Relaxed surfaces of Ba2Sr4C9 (C2/m)

Miller indices refer to the conventional cell with roughly a = 10.7 Å, b = 4.0 Å, c = 12.9 Å, beta = 96.0°. A slab's termination, or an adsorbate's site, needn't be the most stable one. Unless it was free, the lattice is the bulk crystal's, which may come from another functional.

A (001) slab (2 Ba, 9 C and 4 Sr atoms), relaxed in r2SCAN:
15
Lattice="3.9918 0 0 -1.9959 5.3479 0 0 0 26.6989" pbc="T T F"
Ba 1.996 1.87 7.985
C 1.996 4.69 8.557
C 0 0.422 9.303
C 0 1.586 9.984
Sr 0 4.152 10.383
Sr 1.996 1.575 12.198
C 1.996 4.26 12.576
C 0 0 13.349
C 0 1.088 14.123
Sr 0 3.773 14.501
Sr 1.996 1.196 16.315
C 1.996 3.762 16.715
C 1.996 4.926 17.396
C 0 0.658 18.142
Ba 0 3.478 18.714

A (001) slab with O added as an adsorbate (4 Ba, 18 C, 1 O and 8 Sr atoms), relaxed in r2SCAN with the first 20 atoms held:
31
Lattice="1.9959 5.3479 0 -7.9835 0 0 0 0 26.6989" pbc="T T F"
Ba -5.988 1.87 6.735
Ba -1.996 1.87 6.735
C -5.988 4.69 7.307
C -1.996 4.69 7.307
C -3.992 0.422 8.053
C 0 0.422 8.053
C -3.992 1.586 8.734
C 0 1.586 8.734
Sr -3.992 4.152 9.133
Sr 0 4.152 9.133
Sr -5.988 1.575 10.948
Sr -1.996 1.575 10.948
C -5.988 4.26 11.326
C -1.996 4.26 11.326
C -3.992 0 12.099
C 0 0 12.099
C -3.992 1.088 12.873
C 0 1.088 12.873
Sr -3.992 3.773 13.251
Sr 0 3.773 13.251
Sr -6.022 1.217 15.081
Sr -1.997 1.17 15.15
C -1.958 3.717 15.389
C -5.866 3.855 15.498
C -2.055 4.865 16.082
C -5.996 4.943 16.228
C -4.123 0.559 16.872
C 0.008 0.75 16.95
Ba -3.916 3.33 17.493
Ba -0.102 3.557 17.587
O -1.085 1.192 17.7

A (001) slab with O added as an adsorbate (4 Ba, 18 C, 1 O and 8 Sr atoms), relaxed in r2SCAN with the first 20 atoms held:
31
Lattice="1.9959 5.3479 0 -7.9835 0 0 0 0 26.6989" pbc="T T F"
Ba -5.988 1.87 6.735
Ba -1.996 1.87 6.735
C -5.988 4.69 7.307
C -1.996 4.69 7.307
C -3.992 0.422 8.053
C 0 0.422 8.053
C -3.992 1.586 8.734
C 0 1.586 8.734
Sr -3.992 4.152 9.133
Sr 0 4.152 9.133
Sr -5.988 1.575 10.948
Sr -1.996 1.575 10.948
C -5.988 4.26 11.326
C -1.996 4.26 11.326
C -3.992 0 12.099
C 0 0 12.099
C -3.992 1.088 12.873
C 0 1.088 12.873
Sr -3.992 3.773 13.251
Sr 0 3.773 13.251
Sr -5.962 1.117 15.055
Sr -2.028 1.269 15.124
C -5.975 3.671 15.232
C -1.985 3.881 15.458
C -6.006 4.698 16.027
C -1.986 4.99 16.217
C -0.043 0.354 16.964
C -3.997 0.691 17.022
Ba -4.01 3.633 17.633
Ba 0.006 3.604 17.615
O -6.032 5.202 18.31

A (001) slab with O added as an adsorbate (4 Ba, 18 C, 1 O and 8 Sr atoms), relaxed in r2SCAN with the first 20 atoms held:
31
Lattice="1.9959 5.3479 0 -7.9835 0 0 0 0 26.6989" pbc="T T F"
Ba -5.988 1.87 6.735
Ba -1.996 1.87 6.735
C -5.988 4.69 7.307
C -1.996 4.69 7.307
C -3.992 0.422 8.053
C 0 0.422 8.053
C -3.992 1.586 8.734
C 0 1.586 8.734
Sr -3.992 4.152 9.133
Sr 0 4.152 9.133
Sr -5.988 1.575 10.948
Sr -1.996 1.575 10.948
C -5.988 4.26 11.326
C -1.996 4.26 11.326
C -3.992 0 12.099
C 0 0 12.099
C -3.992 1.088 12.873
C 0 1.088 12.873
Sr -3.992 3.773 13.251
Sr 0 3.773 13.251
Sr -5.992 1.237 15.075
Sr -1.95 1.142 15.167
C -2.093 3.763 15.359
C -6.077 3.794 15.526
C -1.986 4.85 16.078
C -5.932 4.949 16.227
C -4.015 0.614 16.86
C 0.152 0.675 16.966
Ba -3.97 3.344 17.49
O -2.899 0.977 17.641
Ba 0.038 3.581 17.589

A (001) slab with O added as an adsorbate (4 Ba, 18 C, 1 O and 8 Sr atoms, net moment 1.6 μB), relaxed in r2SCAN with the first 20 atoms held:
31
Lattice="1.9959 5.3479 0 -7.9835 0 0 0 0 26.6989" pbc="T T F"
Ba -5.988 1.87 6.735
Ba -1.996 1.87 6.735
C -5.988 4.69 7.307
C -1.996 4.69 7.307
C -3.992 0.422 8.053
C 0 0.422 8.053
C -3.992 1.586 8.734
C 0 1.586 8.734
Sr -3.992 4.152 9.133
Sr 0 4.152 9.133
Sr -5.988 1.575 10.948
Sr -1.996 1.575 10.948
C -5.988 4.26 11.326
C -1.996 4.26 11.326
C -3.992 0 12.099
C 0 0 12.099
C -3.992 1.088 12.873
C 0 1.088 12.873
Sr -3.992 3.773 13.251
Sr 0 3.773 13.251
Sr -5.978 1.205 15.131
Sr -1.901 1.169 15.174
C -6.006 3.821 15.288
C -1.978 3.788 15.315
C -5.937 4.837 16.138
C -1.975 4.858 16.102
C -3.972 0.617 16.808
C 0.114 0.523 16.955
Ba -3.953 3.354 18.002
Ba -0.005 3.378 18.046
O -1.981 3.228 19.008

A (001) slab with S added as an adsorbate (4 Ba, 18 C, 1 S and 8 Sr atoms), relaxed in r2SCAN with the first 20 atoms held:
31
Lattice="1.9959 5.3479 0 -7.9835 0 0 0 0 26.6989" pbc="T T F"
Ba -5.988 1.87 6.735
Ba -1.996 1.87 6.735
C -5.988 4.69 7.307
C -1.996 4.69 7.307
C -3.992 0.422 8.053
C 0 0.422 8.053
C -3.992 1.586 8.734
C 0 1.586 8.734
Sr -3.992 4.152 9.133
Sr 0 4.152 9.133
Sr -5.988 1.575 10.948
Sr -1.996 1.575 10.948
C -5.988 4.26 11.326
C -1.996 4.26 11.326
C -3.992 0 12.099
C 0 0 12.099
C -3.992 1.088 12.873
C 0 1.088 12.873
Sr -3.992 3.773 13.251
Sr 0 3.773 13.251
Sr -1.961 1.169 15.05
Sr -6.016 1.238 15.081
C -1.991 3.751 15.341
C -5.995 3.799 15.458
C -1.993 4.812 16.1
C -5.987 4.951 16.158
C -3.969 0.579 16.855
C -0.001 0.683 16.912
Ba -4.024 3.523 17.611
Ba 0.021 3.553 17.613
S -4.046 0.487 18.668
